Relaxed surfaces of SrIF (P4/nmm)

Miller indices refer to the conventional cell with roughly a = 4.3 Å, c = 9.0 Å. A slab's termination, or an adsorbate's site, needn't be the most stable one. Unless it was free, the lattice is the bulk crystal's, which may come from another functional.

A (001) slab (4 F, 4 I and 4 Sr atoms), relaxed in r2SCAN+rVV10:
12
Lattice="4.2448 0 0 0 4.2448 0 0 0 30.0141" pbc="T T F"
I 3.184 3.184 7.668
Sr 1.061 1.061 9.292
F 3.184 1.061 10.612
F 1.061 3.184 10.612
Sr 3.184 3.184 11.933
I 1.061 1.061 13.527
I 3.184 3.184 16.487
Sr 1.061 1.061 18.081
F 3.184 1.061 19.403
F 1.061 3.184 19.403
Sr 3.184 3.184 20.722
I 1.061 1.061 22.346
